Relaxed structures: C2/c Nb2O5(001) on Pmn21 Cu2MgSiS4(010)

3 cells of Nb2O5(001) on 2 of Cu2MgSiS4(010), with [1-30] along [101]; the film is strained by +2.8% and −3.6% in the plane and +0.7% along its normal. The learned potential PET-MAD placed the film on the substrate, for up to three pairs of terminations. DFT then relaxed up to 6 Å on each side of the interface, with the rest of the substrate held and the rest of the film rigid, and the same atoms of each slab alone.

The strained slab of C2/c Nb2O5(001) alone (42 Nb and 105 O atoms), relaxed in r2SCAN+rVV10:
147
Lattice="6.1539 7.5068 0 -6.1539 7.5068 0 0 0 33.6" pbc="T T F"
O 0.246 3.628 7.105
O 0.246 8.633 7.105
O 0.246 13.637 7.105
O -0.636 1.14 8.081
O -0.636 6.145 8.081
O -0.636 11.149 8.081
O -3.672 4.729 8.23
O 2.482 7.231 8.23
O -3.672 9.733 8.23
Nb 0.573 2.674 8.472
Nb 0.574 7.678 8.472
Nb 0.573 12.683 8.472
Nb -1.923 5.051 8.893
Nb 4.231 7.553 8.893
Nb -1.923 10.055 8.893
O -1.176 3.41 9.45
O -1.176 8.415 9.45
O -1.176 13.419 9.45
O 1.27 4.138 9.781
O -4.884 6.64 9.781
O 1.27 9.142 9.781
O -2.192 5.982 10.38
O 3.962 8.484 10.38
O -2.192 10.987 10.38
O 0.352 1.623 10.776
O 0.353 6.627 10.776
O 0.352 11.632 10.776
Nb 1.313 5.052 11.346
Nb -4.84 7.555 11.346
Nb 1.313 10.057 11.346
O 3.055 5.789 11.371
O -3.099 8.291 11.371
O 3.055 10.793 11.371
Nb -1.323 2.55 11.488
Nb -1.323 7.554 11.488
Nb -1.323 12.559 11.488
O -0.42 4.156 12.081
O -0.42 9.161 12.081
O -0.42 14.165 12.081
O 2.019 3.506 12.555
O -4.135 6.008 12.555
O 2.019 8.51 12.555
O -1.375 6.602 13.004
O 4.779 9.104 13.004
O -1.375 11.607 13.004
O 1.094 5.928 13.445
O -5.06 8.431 13.445
O 1.094 10.933 13.445
Nb 2.028 2.53 14.067
O -2.378 4.309 14.095
Nb -4.126 5.032 14.067
Nb -0.623 5.04 14.143
O 3.776 6.811 14.095
Nb 2.028 7.535 14.067
Nb 5.531 7.543 14.143
O -2.378 9.314 14.095
Nb -0.623 10.045 14.143
O 0.287 3.433 14.77
O 0.287 8.437 14.77
O 0.287 13.442 14.77
O 2.742 4.089 15.237
O -3.412 6.591 15.237
O 2.742 9.094 15.237
O -0.677 0.992 15.659
O -0.677 5.997 15.659
O -0.677 11.001 15.659
O 1.777 6.652 16.134
O -4.377 9.154 16.134
O 1.777 11.656 16.134
Nb 0.039 2.549 16.835
O -1.712 3.265 16.806
Nb 2.689 5.043 16.756
O 4.442 5.768 16.806
Nb -3.465 7.545 16.756
Nb 0.039 7.554 16.835
O -1.712 8.27 16.806
Nb 2.689 10.047 16.756
Nb 0.039 12.558 16.835
O 0.971 4.154 17.457
O -5.183 6.656 17.457
O 0.971 9.158 17.457
O -2.745 5.99 17.941
O 3.409 8.492 17.941
O -2.745 10.994 17.941
O 0.043 1.59 18.35
O 0.043 6.594 18.35
O 0.043 11.599 18.35
O 2.482 5.928 18.835
O -3.672 8.431 18.835
O 2.482 10.933 18.835
O -0.99 4.309 19.486
Nb -2.738 5.033 19.457
Nb 0.765 5.04 19.533
O 5.164 6.811 19.486
Nb -5.389 7.543 19.533
Nb 3.416 7.535 19.457
O -0.99 9.314 19.486
Nb -2.738 10.037 19.457
Nb 0.765 10.045 19.533
O 1.675 3.433 20.161
O -4.478 5.935 20.161
O 1.675 8.437 20.161
O -2.024 6.591 20.627
O 4.13 9.094 20.627
O -2.024 11.596 20.627
O 0.752 0.998 21.052
O 0.752 6.003 21.052
O 0.752 11.008 21.052
O -2.962 4.156 21.529
O 3.192 6.658 21.529
O -2.962 9.16 21.529
Nb -2.073 2.549 22.128
Nb 4.081 5.052 22.128
Nb -2.073 7.554 22.128
O -0.289 3.276 22.244
O -0.289 8.281 22.244
O -0.289 13.285 22.244
Nb 1.448 2.549 22.262
Nb 1.448 7.554 22.262
Nb 1.448 12.558 22.262
O 2.409 4.129 22.852
O -3.745 6.631 22.852
O 2.409 9.134 22.852
O -1.197 5.978 23.227
O 4.957 8.48 23.227
O -1.197 10.982 23.227
O 1.497 6.643 23.833
O -4.657 9.145 23.833
O 1.497 11.648 23.833
O -2.212 3.422 24.177
O 3.941 5.924 24.177
O -2.212 8.427 24.177
Nb -1.456 5.058 24.72
Nb 4.698 7.561 24.72
Nb -1.455 10.063 24.72
Nb 2.195 5.185 25.134
Nb -3.959 7.687 25.134
Nb 2.195 10.189 25.134
O 0.29 4.71 25.386
O -5.864 7.213 25.386
O 0.29 9.715 25.386
O -2.737 6.154 25.544
O 3.417 8.656 25.544
O -2.737 11.158 25.544
O 2.483 6.118 26.526
O -3.671 8.62 26.526
O 2.483 11.123 26.526
